Relaxed crystal structures

PdTa2S6 (C2/m), relaxed in HSE06+D3:
{"group": "C2/m", "cell": {"a": 11.333, "b": 3.249, "c": 9.73, "beta": 114.12}, "sites": [["Pd", "2a", 0, 0, 0], ["Ta", "4i", 0.3131, 0, 0.7061], ["S", "4i", 0.0094, 0, 0.2433], ["S", "4i", 0.2225, 0, 0.1249], ["S", "4i", 0.3444, 0, 0.4589]]}

PdPt2S6 (P-31m), relaxed in HSE06+D3:
{"group": "P-31m", "cell": {"a": 6.116, "c": 4.617}, "sites": [["Pd", "1a", 0, 0, 0], ["Pt", "2c", "1/3", "2/3", 0], ["S", "6k", 0.3343, 0, 0.2601]]}

Pt2SnS6 (P-31m), relaxed in HSE06+D3:
{"group": "P-31m", "cell": {"a": 6.125, "c": 5.407}, "sites": [["Sn", "1a", 0, 0, 0], ["Pt", "2c", "1/3", "2/3", 0], ["S", "6k", 0.3525, 0, 0.2402]]}

Pd2PtS6 (P-1), relaxed in HSE06+D3:
{"group": "P-1", "cell": {"a": 5.377, "b": 8.442, "c": 3.904, "alpha": 72.18, "beta": 97.08, "gamma": 103.86}, "sites": [["Pt", "1a", 0, 0, 0], ["Pd", "2i", 0.6152, 0.3328, -0.0253], ["S", "2i", 0.9987, 0.2431, 0.1514], ["S", "2i", 0.2427, 0.4345, 0.7981], ["S", "2i", 0.4137, 0.0917, 0.8167]]}

PdS2 (P-1), no spin, relaxed in HSE06+D3:
{"group": "P-1", "cell": {"a": 5.387, "b": 8.452, "c": 3.9, "alpha": 71.26, "beta": 96.77, "gamma": 104}, "sites": [["Pd", "1a", 0, 0, 0], ["Pd", "2i", 0.6143, 0.3325, -0.0226], ["S", "2i", 0.996, 0.2423, 0.1556], ["S", "2i", 0.2432, 0.4347, 0.8008], ["S", "2i", 0.4168, 0.0933, 0.8161]]}

Pt2GeS6 (P-31m), relaxed in HSE06+D3:
{"group": "P-31m", "cell": {"a": 5.984, "c": 5.252}, "sites": [["Ge", "1a", 0, 0, 0], ["Pt", "2c", "1/3", "2/3", 0], ["S", "6k", 0.3359, 0, 0.2421]]}

GeS2 (P-3m1), no spin, relaxed in HSE06+D3:
{"group": "P-3m1", "cell": {"a": 3.375, "c": 5.697}, "sites": [["Ge", "1a", 0, 0, 0], ["S", "2d", "1/3", "2/3", 0.24]]}

Pt2SiS6 (P-31m), relaxed in HSE06+D3:
{"group": "P-31m", "cell": {"a": 5.898, "c": 5.242}, "sites": [["Si", "1a", 0, 0, 0], ["Pt", "2c", "1/3", "2/3", 0], ["S", "6k", 0.3246, 0, 0.2396]]}

PdPt2S6 (P-1), relaxed in HSE06+D3:
{"group": "P-1", "cell": {"a": 5.388, "b": 8.47, "c": 3.9, "alpha": 72.92, "beta": 99.59, "gamma": 104.19}, "sites": [["Pd", "1a", 0, 0, 0], ["Pt", "2i", 0.613, 0.3312, -0.0259], ["S", "2i", 0.9982, 0.2447, 0.152], ["S", "2i", 0.2398, 0.433, 0.8064], ["S", "2i", 0.4098, 0.0903, 0.8151]]}

Pd2TeS6 (P-1), relaxed in HSE06+D3:
{"group": "P-1", "cell": {"a": 5.594, "b": 8.743, "c": 4.042, "alpha": 68.37, "beta": 103.04, "gamma": 105.06}, "sites": [["Te", "1a", 0, 0, 0], ["Pd", "2i", 0.6155, 0.3351, -0.0108], ["S", "2i", 1.0147, 0.2685, 0.1719], ["S", "2i", 0.2441, 0.4397, 0.8035], ["S", "2i", 0.4403, 0.102, 0.7952]]}

Pt2ZrS6 (P-31m), relaxed in HSE06+D3:
{"group": "P-31m", "cell": {"a": 5.983, "c": 5.727}, "sites": [["Zr", "1a", 0, 0, 0], ["Pt", "2c", "1/3", "2/3", 0], ["S", "6k", 0.3549, 0, 0.2433]]}
